Relaxed structures from a DFT study of interstitial Ta in GeSi3 (P-4m2)

They can include metastable forms and reference structures, such as a clean host or a free molecule. Learned potentials proposed many of the starting structures, and made any amorphous part.

A periodic cell (Ge12Si36Ta, charge +1), relaxed in r2SCAN:
49
Lattice="-3.8855 -7.7711 -5.4926 3.8855 -7.7711 5.4926 -7.7711 3.8855 5.4926" pbc="T T T"
Si -1.964 -9.712 -2.709
Si -5.81 -5.77 -2.718
Si -5.725 -3.743 -1.506
Si -1.91 -11.676 -1.383
Si -5.803 -7.91 -1.357
Si -1.891 -7.767 -1.391
Si -1.884 -3.901 -1.431
Ge -3.849 -11.699 0.022
Ge 0.021 -11.691 0.03
Ge -3.796 -7.918 0.023
Ta -5.806 -5.846 -0.023
Ge -11.631 -3.897 0.027
Ge -7.707 -3.9 -0.008
Ge -3.808 -3.875 -0.035
Si 0.015 -13.617 1.443
Si -3.887 -9.787 1.442
Si 0.042 -9.734 1.404
Si 0.033 -5.844 1.42
Si -7.732 -1.996 1.427
Si -3.887 -1.978 1.404
Si 0.022 -1.963 1.383
Si -7.777 -5.977 1.503
Si -3.854 -5.904 1.469
Si -1.923 -9.591 2.701
Si -1.926 -1.967 2.704
Si -5.799 -9.741 2.798
Si 1.957 -5.852 2.785
Si -1.894 -5.794 2.782
Si -9.685 -1.961 2.757
Si -5.804 -1.979 2.767
Si -5.806 -5.847 2.874
Si -5.791 -11.688 4.113
Si -5.804 -7.812 4.132
Si 1.962 -7.792 4.118
Si -1.933 -7.733 4.127
Si -5.793 -3.885 4.136
Si -1.916 -3.855 4.122
Si -5.81 -0.03 4.073
Ge -3.865 -7.814 5.528
Ge 0.02 -7.801 5.521
Ge -7.734 -3.896 5.522
Ge -3.847 -3.928 5.529
Ge -3.939 -0.154 5.547
Ge -7.736 -0.031 5.501
Si -3.856 -5.871 6.909
Si 0.019 -5.865 6.922
Si -3.858 -2.031 6.972
Si -5.795 -5.832 8.253
Si -1.92 -5.849 8.257

A periodic cell (Ge12Si36Ta, atomic moments summing to 0.5 μB), relaxed in r2SCAN:
49
Lattice="-3.8855 -7.7711 -5.4926 3.8855 -7.7711 5.4926 -7.7711 3.8855 5.4926" pbc="T T T"
Si -1.938 -9.738 -2.715
Si -1.93 -5.852 -2.658
Si -5.863 -5.842 -2.72
Si -1.942 -11.68 -1.396
Si -5.829 -7.799 -1.39
Si -1.942 -7.805 -1.387
Si -5.814 -3.887 -1.402
Si -1.932 -3.892 -1.386
Ge -3.89 -11.655 0.012
Ge -0.018 -11.602 0.021
Ge -3.883 -7.804 0.013
Ge -0.004 -7.788 0.023
Ge -7.735 -3.975 0.013
Ge -3.872 -3.892 0.01
Ge 0.008 -3.908 0.022
Ge -0.037 -0.118 0.032
Si -3.894 -9.725 1.431
Si 0.007 -9.716 1.433
Si -7.799 -5.874 1.413
Si -3.872 -5.848 1.386
Si 0.008 -5.846 1.403
Si -3.874 -1.957 1.4
Si 0.008 -1.998 1.447
Si -7.736 -1.929 1.447
Si -0.042 -13.653 1.452
Si -5.831 -5.807 2.702
Si -1.935 -5.838 2.746
Si -5.823 -9.757 2.773
Si -1.943 -9.726 2.757
Si 1.939 -9.739 2.765
Si 1.946 -5.849 2.761
Si -5.796 -1.965 2.777
Si -1.949 -1.969 2.765
Si -5.834 -11.803 4.068
Si -1.916 -7.778 4.061
Si 1.954 -7.799 4.076
Si -5.794 -7.676 4.065
Si -5.842 -3.919 4.106
Si -1.953 -3.909 4.101
Si -5.831 -0.017 4.104
Ta -5.826 -9.737 5.487
Ge 0.017 -7.793 5.488
Ge -3.813 -7.724 5.49
Ge -3.894 -3.902 5.507
Ge -3.887 -0.036 5.516
Si -3.912 -5.834 6.9
Si -0.004 -5.841 6.866
Si -3.886 -1.975 6.912
Si -1.949 -5.894 8.198

A periodic cell (Ge12Si36Ta, atomic moments summing to 0.5 μB), relaxed in r2SCAN:
49
Lattice="-3.8855 -7.7711 -5.4926 3.8855 -7.7711 5.4926 -7.7711 3.8855 5.4926" pbc="T T T"
Si -1.935 -9.737 -2.731
Si -5.773 -5.856 -2.707
Si -1.944 -5.854 -2.74
Si -1.934 -11.676 -1.408
Si -5.804 -7.8 -1.391
Si -1.919 -7.796 -1.405
Si -5.855 -3.942 -1.384
Si -1.945 -3.917 -1.435
Ge -3.85 -7.809 0.003
Ge -7.772 -3.924 0.048
Ge -0.012 -3.898 -0.005
Ge -0.004 -0.019 0.024
Ge -3.904 -4.056 0.114
Si 0.009 -9.745 1.346
Si 0.015 -13.627 1.409
Si -3.904 -9.753 1.398
Si -7.762 -5.87 1.42
Si 0.007 -5.838 1.384
Si -7.766 -1.977 1.422
Si -3.88 -1.974 1.442
Si 0.009 -1.968 1.404
Si -3.856 -5.95 1.491
Si -1.961 -9.757 2.719
Si -5.828 -9.746 2.771
Si -5.83 -5.861 2.784
Si -1.885 -5.831 2.769
Si -5.819 -1.976 2.753
Si -1.916 -1.957 2.764
Si 1.997 -7.741 4.035
Si -5.824 -11.679 4.122
Si -5.824 -7.813 4.104
Si -1.952 -7.751 4.07
Si -5.813 -3.903 4.095
Si -1.919 -3.894 4.095
Si -5.816 -0.042 4.101
Ta 0.021 -9.733 4.152
Ge -7.765 -7.819 5.497
Ge -3.869 -7.827 5.499
Ge -7.752 -3.897 5.501
Ge -3.868 -3.905 5.5
Ge 0.026 -3.923 5.498
Ge -3.864 -0.029 5.503
Ge 0.016 -7.659 5.57
Si -3.816 -5.872 6.869
Si -3.872 -1.967 6.904
Si 0.034 -5.789 6.982
Si -5.749 -5.79 8.17
Si -5.83 -1.936 8.22
Si -1.924 -5.858 8.291

A periodic cell (Ge12Si36Ta, charge -1), relaxed in r2SCAN:
49
Lattice="-3.8855 -7.7711 -5.4926 3.8855 -7.7711 5.4926 -7.7711 3.8855 5.4926" pbc="T T T"
Si -1.974 -9.684 -2.722
Si -5.856 -5.809 -2.69
Si -1.934 -5.807 -2.707
Si -1.959 -11.626 -1.407
Si -5.878 -7.762 -1.379
Si -1.976 -7.752 -1.388
Si -5.88 -3.862 -1.367
Si -2.017 -3.892 -1.391
Ge -3.913 -11.621 -0.001
Ge -0.022 -11.642 0.014
Ge -3.92 -7.744 0.021
Ge -0.023 -7.749 0.015
Ge -7.844 -3.874 0.013
Ge -3.93 -3.866 0.046
Ge -0.039 -15.375 0.101
Ge -0.045 -3.977 0.115
Si -3.93 -9.689 1.417
Si -0.069 -9.698 1.411
Si -7.824 -5.819 1.405
Si -3.932 -5.81 1.425
Si -7.809 -1.942 1.399
Si -3.94 -1.926 1.432
Si -0.01 -13.509 1.493
Si -0.015 -5.877 1.487
Si -0.068 -1.889 1.458
Si -5.89 -9.688 2.739
Si 1.875 -9.721 2.728
Si -5.887 -1.95 2.747
Si -1.995 -9.699 2.777
Si -5.878 -5.824 2.77
Si -1.99 -5.81 2.783
Si 1.948 -5.808 2.785
Si -1.997 -1.918 2.767
Si -5.864 -11.605 4.04
Si -5.86 -0.015 4.024
Si -5.868 -7.765 4.088
Si -1.979 -7.766 4.11
Si 1.888 -7.728 4.094
Si -5.864 -3.881 4.091
Si -1.987 -3.851 4.093
Ta -7.803 1.96 4.159
Ge -3.923 -7.778 5.5
Ge -0.03 -7.761 5.527
Ge -3.922 -3.868 5.51
Ge -3.958 0.013 5.498
Si -3.937 -5.83 6.856
Si 0.003 -5.795 6.89
Si -3.936 -1.923 6.891
Si -1.921 -5.806 8.184

A periodic cell (Ge24Si72Ta, charge +1), relaxed in r2SCAN:
97
Lattice="7.7711 0 -10.9852 3.8855 11.6566 -5.4926 7.7711 3.8855 10.9852" pbc="T T T"
Ta 11.652 11.674 -13.775
Si 9.715 7.742 -12.349
Si 9.699 11.614 -12.291
Si 13.617 11.622 -12.294
Ge 7.77 0.063 -10.954
Ge 11.654 7.748 -10.958
Ge 11.657 11.639 -10.829
Si 7.776 2.214 -9.58
Si 7.77 5.824 -9.582
Si 11.654 5.812 -9.562
Si 7.776 9.718 -9.574
Si 15.537 13.629 -9.567
Si 11.655 9.66 -9.531
Si 9.706 2.018 -8.259
Si 5.833 5.82 -8.241
Si 9.708 5.824 -8.23
Si 9.704 9.707 -8.216
Si 13.605 9.706 -8.216
Si 5.835 3.902 -6.868
Si 9.7 3.902 -6.868
Si 5.878 7.779 -6.928
Si 9.71 7.763 -6.885
Si 13.607 7.762 -6.882
Si 5.833 11.665 -6.869
Si 9.708 11.656 -6.888
Si 13.59 11.659 -6.894
Ge 7.767 3.904 -5.469
Ge 11.652 3.898 -5.489
Ge 7.78 7.763 -5.477
Ge 11.659 7.772 -5.493
Ge 7.774 11.655 -5.476
Ge 11.648 11.663 -5.496
Ge 15.529 11.659 -5.491
Si 3.895 1.967 -4.082
Si 7.771 1.982 -4.054
Si 7.772 5.833 -4.064
Si 11.655 5.833 -4.087
Si 3.894 5.854 -4.094
Si 7.785 9.71 -4.088
Si 11.649 9.721 -4.105
Si 15.543 9.716 -4.092
Si 11.649 13.601 -4.094
Si 15.526 13.598 -4.089
Si 3.89 9.502 -4.031
Si 1.945 1.932 -2.751
Si 1.951 5.846 -2.761
Si 13.599 5.828 -2.751
Si 13.588 9.734 -2.769
Si 5.824 1.945 -2.727
Si 9.717 1.955 -2.726
Si 5.826 5.828 -2.734
Si 9.722 5.829 -2.734
Si 5.867 9.628 -2.736
Si 9.723 9.71 -2.744
Si 17.449 13.511 -2.743
Si 13.587 13.598 -2.748
Si 1.997 3.891 -1.45
Si 5.828 3.886 -1.394
Si 9.721 3.894 -1.383
Si 13.596 3.899 -1.38
Si 5.822 7.74 -1.363
Si 9.709 7.771 -1.399
Si 13.55 7.787 -1.448
Si 9.734 11.662 -1.422
Si 13.595 11.658 -1.402
Ge 15.545 7.874 -0.152
Ge 3.893 3.883 0.01
Ge 7.773 3.89 0.006
Ge 11.66 3.891 0.021
Ge 7.773 7.761 0.01
Ge 11.648 7.774 0.004
Ge 7.827 11.674 0.025
Ge 11.659 11.656 0.004
Ge 15.53 11.658 0.012
Si 3.884 1.939 1.408
Si 7.773 5.826 1.411
Si 11.655 5.833 1.41
Si 7.756 9.703 1.402
Si 11.659 9.713 1.405
Si 11.657 13.604 1.4
Si 5.828 1.953 2.746
Si 13.61 5.906 2.718
Si 9.707 9.718 2.734
Si 9.72 13.618 2.749
Si 13.595 13.619 2.745
Si 5.833 5.827 2.755
Si 9.712 5.839 2.751
Si 5.821 3.888 4.095
Si 9.693 3.889 4.071
Si 9.711 7.782 4.089
Si 9.677 11.665 4.063
Ge 11.665 11.617 5.382
Ge 7.764 3.888 5.493
Ge 11.605 3.903 5.506
Ge 7.777 7.77 5.5
Ge 11.65 7.79 5.495
Si 7.773 5.827 6.897

A periodic cell (Ge24Si72Ta, charge -1), relaxed in r2SCAN:
97
Lattice="7.7711 0 -10.9852 3.8855 11.6566 -5.4926 7.7711 3.8855 10.9852" pbc="T T T"
Si 9.726 5.858 -13.739
Si 9.73 9.698 -13.717
Si 9.72 7.773 -12.358
Si 9.736 11.638 -12.38
Si 13.606 11.644 -12.396
Ge 7.777 7.77 -10.961
Ge 11.673 7.762 -10.973
Ge 11.677 11.642 -10.977
Ge 7.794 11.66 -10.979
Si 7.781 5.833 -9.557
Si 11.66 5.836 -9.556
Si 7.792 9.723 -9.575
Si 11.675 9.703 -9.578
Si 15.546 13.591 -9.591
Si 7.703 1.93 -9.544
Si 5.835 9.68 -8.25
Si 5.809 1.94 -8.207
Si 9.727 1.929 -8.205
Si 5.842 5.834 -8.22
Si 9.72 5.825 -8.223
Si 9.738 9.706 -8.238
Si 13.615 9.714 -8.235
Si 13.611 13.598 -8.24
Si 5.851 3.895 -6.884
Si 9.722 3.877 -6.901
Si 5.837 7.765 -6.867
Si 9.726 7.768 -6.89
Si 13.613 7.779 -6.89
Si 5.849 11.588 -6.922
Si 9.742 11.654 -6.913
Si 13.622 11.657 -6.895
Ge 3.906 3.87 -5.484
Ge 7.794 3.882 -5.484
Ge 11.654 3.888 -5.489
Ge 3.896 7.759 -5.473
Ge 7.79 7.762 -5.48
Ge 11.67 7.766 -5.487
Ge 7.843 11.593 -5.49
Ge 11.674 11.653 -5.501
Ge 15.558 11.654 -5.484
Ge 19.377 15.482 -5.481
Si 3.899 1.936 -4.076
Si 7.785 1.933 -4.092
Si 3.909 5.808 -4.083
Si 7.79 5.821 -4.084
Si 11.671 5.824 -4.081
Si 3.899 9.693 -4.068
Si 7.774 9.694 -4.068
Si 11.659 9.713 -4.093
Si 15.543 9.705 -4.084
Si 11.683 13.596 -4.102
Si 15.563 13.596 -4.081
Si 5.846 1.936 -2.754
Si 5.853 5.818 -2.744
Si 9.729 5.823 -2.74
Si 13.613 5.827 -2.747
Si 5.836 9.697 -2.731
Si 9.72 9.695 -2.742
Si 13.596 9.714 -2.746
Si 9.762 13.59 -2.721
Si 13.617 13.599 -2.741
Si 5.853 3.873 -1.419
Si 9.728 3.881 -1.401
Si 13.598 3.881 -1.418
Si 1.957 3.955 -1.429
Si 5.838 7.757 -1.399
Si 9.719 7.762 -1.394
Si 13.593 7.767 -1.414
Si 9.713 11.632 -1.394
Si 13.612 11.654 -1.396
Ta 1.954 1.939 0.009
Ge 3.959 3.939 0.007
Ge 7.785 3.889 -0.005
Ge 11.669 3.877 -0.003
Ge 7.777 7.764 0.008
Ge 11.661 7.768 0.004
Ge 15.491 7.821 0.005
Ge 7.767 11.641 0.003
Ge 11.663 11.653 0.002
Si 3.973 1.939 1.439
Si 7.777 5.824 1.411
Si 11.66 5.82 1.399
Si 7.789 9.704 1.414
Si 11.675 9.711 1.412
Si 11.653 13.601 1.401
Si 9.711 13.591 2.742
Si 5.835 5.837 2.758
Si 9.721 5.825 2.751
Si 9.731 9.706 2.758
Si 5.824 3.892 4.092
Si 9.73 3.885 4.1
Si 9.728 7.765 4.103
Si 9.73 11.653 4.099
Ge 7.773 3.888 5.49
Ge 7.778 7.763 5.501
Si 7.786 5.822 6.906
Si 9.729 5.826 8.214

A periodic cell (Ge24Si72Ta, atomic moments summing to 0.5 μB), relaxed in r2SCAN:
97
Lattice="7.7711 0 -10.9852 3.8855 11.6566 -5.4926 7.7711 3.8855 10.9852" pbc="T T T"
Ta 11.655 11.66 -13.724
Si 9.727 7.75 -12.371
Si 9.669 11.609 -12.286
Si 13.65 11.628 -12.3
Ge 11.658 7.746 -10.966
Ge 7.781 7.771 -10.979
Ge 11.658 11.646 -10.848
Si 7.783 2.073 -9.651
Si 7.773 5.842 -9.562
Si 11.655 5.811 -9.567
Si 7.78 9.704 -9.569
Si 15.538 13.621 -9.567
Si 11.658 9.667 -9.549
Si 5.839 1.968 -8.248
Si 9.715 1.976 -8.245
Si 5.83 5.819 -8.231
Si 9.716 5.824 -8.223
Si 5.833 9.712 -8.234
Si 9.715 9.702 -8.219
Si 13.601 9.697 -8.219
Si 5.845 3.882 -6.887
Si 9.699 3.886 -6.884
Si 5.862 7.768 -6.903
Si 9.716 7.762 -6.884
Si 13.609 7.758 -6.878
Si 5.853 11.651 -6.887
Si 9.715 11.652 -6.892
Si 13.593 11.651 -6.894
Ge 3.897 3.895 -5.492
Ge 7.771 3.892 -5.475
Ge 11.648 3.893 -5.492
Ge 7.785 7.767 -5.477
Ge 11.661 7.77 -5.485
Ge 7.784 11.649 -5.48
Ge 11.653 11.657 -5.491
Ge 15.53 11.655 -5.487
Si 3.892 1.969 -4.069
Si 7.772 1.971 -4.057
Si 3.899 5.832 -4.082
Si 7.773 5.828 -4.073
Si 11.657 5.829 -4.084
Si 3.893 9.601 -4.104
Si 7.788 9.711 -4.085
Si 11.66 9.715 -4.093
Si 15.55 9.712 -4.082
Si 11.655 13.594 -4.086
Si 15.534 13.595 -4.085
Si 13.598 9.719 -2.752
Si 1.946 1.936 -2.736
Si 5.831 1.947 -2.724
Si 9.716 1.949 -2.727
Si 1.957 5.828 -2.748
Si 5.833 5.818 -2.73
Si 9.719 5.825 -2.736
Si 13.599 5.822 -2.743
Si 5.87 9.656 -2.743
Si 9.727 9.705 -2.744
Si 17.448 13.542 -2.736
Si 9.716 13.598 -2.746
Si 13.595 13.593 -2.747
Si 1.976 3.886 -1.416
Si 5.829 3.882 -1.384
Si 9.72 3.888 -1.387
Si 13.584 3.887 -1.39
Si 5.817 7.752 -1.387
Si 9.71 7.766 -1.396
Si 13.569 7.773 -1.418
Si 9.735 11.652 -1.414
Si 13.61 11.654 -1.399
Ge 15.543 7.855 -0.069
Ge 3.893 3.871 0.019
Ge 7.776 3.882 0.011
Ge 11.654 3.883 0.019
Ge 7.763 7.757 0.002
Ge 11.648 7.76 0.012
Ge 7.827 11.661 0.039
Ge 11.669 11.652 0.005
Si 3.882 1.925 1.415
Si 7.77 5.823 1.411
Si 11.666 5.817 1.419
Si 7.762 9.69 1.411
Si 11.659 9.707 1.408
Si 11.661 13.598 1.406
Si 9.713 5.831 2.748
Si 9.71 9.705 2.746
Si 5.83 5.823 2.756
Si 9.716 13.608 2.751
Si 5.821 3.88 4.093
Si 9.701 3.884 4.077
Si 9.719 7.768 4.099
Si 9.684 11.656 4.075
Ge 11.657 11.616 5.432
Ge 7.766 3.882 5.492
Ge 11.605 3.9 5.532
Ge 7.781 7.764 5.508
Si 7.776 5.818 6.904
Ge 7.778 3.913 10.946

A periodic cell (Ge24Si72Ta, charge +2, atomic moments summing to 1.5 μB), relaxed in r2SCAN:
97
Lattice="7.7711 0 -10.9852 3.8855 11.6566 -5.4926 7.7711 3.8855 10.9852" pbc="T T T"
Ta 11.655 11.655 -13.733
Si 9.723 7.755 -12.375
Si 9.612 11.654 -12.304
Si 13.7 11.657 -12.306
Ge 11.657 7.753 -10.978
Ge 11.658 11.654 -10.888
Si 7.773 2.043 -9.664
Si 7.774 5.845 -9.564
Si 11.662 5.818 -9.572
Si 7.778 9.682 -9.569
Si 11.658 9.672 -9.562
Si 15.534 13.624 -9.574
Si 9.753 1.979 -8.235
Si 9.719 5.83 -8.236
Si 9.714 9.708 -8.227
Si 13.601 9.708 -8.225
Si 13.601 13.598 -8.226
Si 5.838 3.897 -6.882
Si 9.707 3.9 -6.879
Si 5.855 7.772 -6.909
Si 9.717 7.767 -6.889
Si 13.598 7.764 -6.891
Si 5.866 11.655 -6.912
Si 9.725 11.653 -6.895
Si 13.595 11.654 -6.893
Ge 7.771 3.896 -5.485
Ge 11.662 3.893 -5.497
Ge 7.777 7.764 -5.487
Ge 11.658 7.772 -5.492
Ge 15.534 11.649 -5.489
Ge 7.786 11.653 -5.496
Ge 11.659 11.656 -5.491
Si 3.888 9.611 -4.172
Si 3.892 1.969 -4.077
Si 7.771 1.976 -4.068
Si 3.887 5.804 -4.07
Si 7.775 5.83 -4.08
Si 11.65 5.831 -4.096
Si 7.79 9.716 -4.102
Si 11.658 9.712 -4.097
Si 15.538 9.705 -4.092
Si 11.656 13.597 -4.096
Si 15.523 13.601 -4.104
Si 13.595 5.828 -2.761
Si 13.596 9.718 -2.754
Si 17.478 9.713 -2.751
Si 5.827 1.943 -2.732
Si 5.833 5.822 -2.743
Si 9.718 5.826 -2.745
Si 5.867 9.674 -2.747
Si 9.724 9.703 -2.748
Si 13.592 13.591 -2.748
Si 17.445 13.56 -2.748
Si 1.972 3.881 -1.417
Si 5.831 3.885 -1.396
Si 9.704 3.888 -1.404
Si 13.562 3.887 -1.423
Si 5.822 7.753 -1.389
Si 9.712 7.766 -1.405
Si 13.568 7.769 -1.424
Si 9.74 11.653 -1.427
Si 13.597 11.652 -1.407
Ge 15.539 7.86 -0.07
Ge 3.892 3.886 0.006
Ge 7.771 3.883 0.004
Ge 11.643 3.883 -0.004
Ge 7.774 7.758 -0.004
Ge 11.649 7.771 0.002
Ge 11.662 11.652 0.002
Ge 15.538 11.651 -0.01
Ge 7.868 11.649 0.065
Si 3.903 1.932 1.391
Si 7.765 5.821 1.402
Si 11.638 5.819 1.391
Si 7.766 9.678 1.418
Si 11.654 9.711 1.401
Si 11.656 13.596 1.395
Si 5.836 1.947 2.745
Si 9.705 5.833 2.745
Si 13.561 5.863 2.745
Si 9.717 9.706 2.746
Si 13.594 9.71 2.743
Si 9.716 13.599 2.737
Si 13.595 13.596 2.739
Si 5.832 5.827 2.751
Si 5.828 3.884 4.086
Si 9.687 3.883 4.068
Si 9.707 7.769 4.09
Si 9.682 11.657 4.073
Ge 11.653 11.562 5.426
Ge 7.764 3.883 5.494
Ge 7.769 7.767 5.492
Ge 11.651 7.772 5.482
Ge 11.561 3.883 5.557
Si 7.769 5.825 6.89
Si 9.709 5.828 8.23
Ge 7.77 3.884 10.89

A periodic cell (Ge24Si72Ta, charge +1), relaxed in r2SCAN:
97
Lattice="7.7711 0 -10.9852 3.8855 11.6566 -5.4926 7.7711 3.8855 10.9852" pbc="T T T"
Si 9.717 9.708 -13.735
Si 9.719 7.789 -12.372
Si 9.714 11.649 -12.384
Si 13.604 11.643 -12.384
Ge 7.775 3.861 -10.974
Ge 7.777 7.759 -10.976
Ge 11.671 7.774 -10.982
Ge 7.778 11.644 -10.982
Ge 11.66 11.646 -10.991
Si 7.781 1.926 -9.568
Si 7.77 5.814 -9.583
Si 11.641 5.834 -9.592
Si 7.778 9.707 -9.577
Si 11.662 9.72 -9.571
Si 15.549 13.59 -9.579
Si 13.612 9.775 -8.262
Si 5.835 1.925 -8.238
Si 9.722 1.923 -8.234
Si 9.71 5.806 -8.244
Si 5.839 9.706 -8.235
Si 9.722 9.692 -8.243
Si 13.672 11.794 -7.061
Si 5.826 3.879 -6.909
Si 9.717 3.871 -6.896
Si 5.827 7.763 -6.904
Si 9.698 7.752 -6.908
Si 5.849 11.648 -6.886
Si 9.73 11.639 -6.914
Si 13.623 7.675 -6.838
Ge 15.561 11.69 -5.552
Ge 3.897 3.872 -5.497
Ge 7.766 3.888 -5.514
Ge 11.661 3.863 -5.503
Ge 3.892 7.759 -5.494
Ge 7.766 7.76 -5.496
Ta 13.578 9.732 -5.51
Ge 3.905 11.641 -5.485
Ge 7.795 11.654 -5.49
Ge 11.693 11.666 -5.545
Ge 11.57 7.653 -5.442
Si 3.887 1.936 -4.089
Si 7.744 1.95 -4.115
Si 3.906 5.82 -4.099
Si 7.779 5.821 -4.09
Si 3.884 9.702 -4.088
Si 7.755 9.714 -4.103
Si 11.668 13.572 -4.072
Si 15.538 13.584 -4.078
Si 11.666 5.758 -4.037
Si 11.612 9.594 -3.979
Si 15.579 9.626 -4.032
Si 9.688 2.083 -2.803
Si 1.96 1.923 -2.733
Si 5.826 1.935 -2.749
Si 1.989 5.842 -2.728
Si 5.844 5.815 -2.744
Si 9.71 5.844 -2.737
Si 13.609 5.782 -2.719
Si 5.822 9.701 -2.749
Si 13.597 9.672 -2.652
Si 9.658 9.761 -2.724
Si 13.605 13.57 -2.733
Si 1.932 3.878 -1.404
Si 5.826 3.875 -1.401
Si 9.701 3.936 -1.362
Si 13.608 3.854 -1.379
Si 13.604 7.717 -1.375
Si 5.833 7.765 -1.406
Si 9.734 7.792 -1.41
Si 9.698 11.692 -1.377
Si 13.6 11.651 -1.377
Ge 3.884 3.883 -0.007
Ge 7.754 3.861 0.016
Ge 11.662 3.868 0.01
Ge 11.662 7.746 0.003
Ge 7.78 7.768 -0.019
Ge 7.756 11.634 0.02
Ge 11.651 11.644 0.005
Si 3.886 1.945 1.401
Si 7.791 5.832 1.395
Si 11.661 5.813 1.415
Si 7.781 9.696 1.414
Si 11.659 9.699 1.395
Si 11.663 13.58 1.417
Si 5.826 1.949 2.742
Si 5.826 5.815 2.714
Si 9.721 5.796 2.748
Si 9.725 9.681 2.735
Si 13.596 9.704 2.737
Si 9.72 13.58 2.751
Si 5.843 3.892 4.098
Si 9.719 3.865 4.101
Si 9.744 7.749 4.072
Si 9.737 11.625 4.065
Ge 7.781 3.854 5.498
Ge 7.868 7.639 5.523
Si 7.781 5.76 6.945

A periodic cell (Ge12Si36Ta, charge +1), relaxed in r2SCAN:
49
Lattice="-3.8855 -7.7711 -5.4926 3.8855 -7.7711 5.4926 -7.7711 3.8855 5.4926" pbc="T T T"
Si -5.889 -5.836 -2.729
Si -1.996 -11.686 -1.388
Si -5.869 -7.79 -1.422
Si -1.993 -7.689 -1.427
Si -5.847 -3.874 -1.427
Si -1.983 -3.855 -1.417
Ge -0.044 -11.9 0.045
Ge -3.925 -7.801 -0.022
Ge -0.012 -7.566 -0.007
Ge -3.923 -3.881 -0.006
Ge -0.024 -3.895 -0.025
Ge -7.803 -3.844 -0.048
Si -0.012 -9.761 1.33
Si -7.804 -5.821 1.259
Si -7.811 -1.919 1.348
Si -3.91 -9.724 1.384
Si -3.87 -5.853 1.368
Si -0.051 -1.961 1.378
Si -3.911 -1.938 1.379
Si -0.025 -13.731 1.506
Si -0.017 -5.755 1.486
Si -5.839 -5.737 2.642
Si -5.87 -9.7 2.706
Si -1.946 -9.731 2.692
Si -9.739 -5.822 2.673
Si -1.982 -1.95 2.737
Si -9.699 -1.9 2.742
Si -5.871 -1.888 2.686
Si -1.976 -5.832 2.779
Si 1.955 -5.822 2.763
Si -5.796 -3.787 4.029
Si -5.857 -11.638 4.052
Si -5.886 -7.798 4.063
Si -1.955 -7.794 4.059
Si 1.917 -7.771 4.071
Si -1.975 -3.878 4.093
Si -5.872 0.021 4.052
Ta -7.793 -5.823 4.156
Ge -3.921 -7.754 5.446
Ge -3.93 -0.032 5.449
Ge -0.022 -7.775 5.474
Ge -3.911 -3.873 5.5
Ge -0.042 -3.898 5.508
Si -3.91 -5.827 6.864
Si -0.036 -5.843 6.882
Si -3.919 -1.933 6.873
Si -5.849 -5.811 8.204
Si -1.979 -5.811 8.222
Ge -3.899 -3.908 10.958

A periodic cell (Ge12Si36Ta, charge -1), relaxed in r2SCAN:
49
Lattice="-3.8855 -7.7711 -5.4926 3.8855 -7.7711 5.4926 -7.7711 3.8855 5.4926" pbc="T T T"
Ta -3.889 -7.775 -2.754
Si -5.823 -5.787 -2.728
Si -1.966 -11.655 -1.424
Si -1.892 -7.75 -1.363
Si -5.82 -3.883 -1.392
Si -1.989 -3.894 -1.423
Si -5.889 -7.798 -1.331
Ge -3.866 -11.668 0.014
Ge -7.761 -3.878 -0.001
Ge -3.894 -3.874 0.018
Ge -3.865 -7.76 0.094
Si 0 -13.544 1.31
Si 0.001 -2.026 1.325
Si -3.876 -9.732 1.405
Si -0.011 -9.74 1.416
Si -7.777 -5.807 1.404
Si -3.881 -5.797 1.422
Si -0.013 -5.811 1.414
Si -7.774 -1.938 1.385
Si -3.866 -1.945 1.41
Si -5.814 -9.72 2.74
Si 1.934 -9.725 2.749
Si -9.696 -5.855 2.749
Si -5.821 -5.807 2.741
Si -9.685 -1.919 2.746
Si -5.825 -1.938 2.732
Si -1.944 -9.718 2.765
Si -1.94 -5.822 2.768
Si 1.926 -5.827 2.752
Si -1.949 -1.989 2.79
Si -5.802 -11.657 4.065
Si -5.809 -7.766 4.062
Si -1.936 -7.769 4.079
Si 1.917 -7.779 4.057
Si -5.819 -3.877 4.077
Si -1.919 -3.897 4.106
Si -5.847 0.008 4.052
Ge -7.772 -7.737 5.441
Ge -7.804 -0.044 5.44
Ge -3.875 -7.769 5.49
Ge 0.007 -7.777 5.501
Ge -7.733 -3.887 5.532
Ge -3.881 -3.894 5.489
Ge -3.938 0.008 5.526
Si -3.893 -5.831 6.896
Si 0.026 -5.836 6.892
Si -3.891 -1.96 6.901
Si -1.93 -5.822 8.22
Ge -3.874 -3.924 10.882
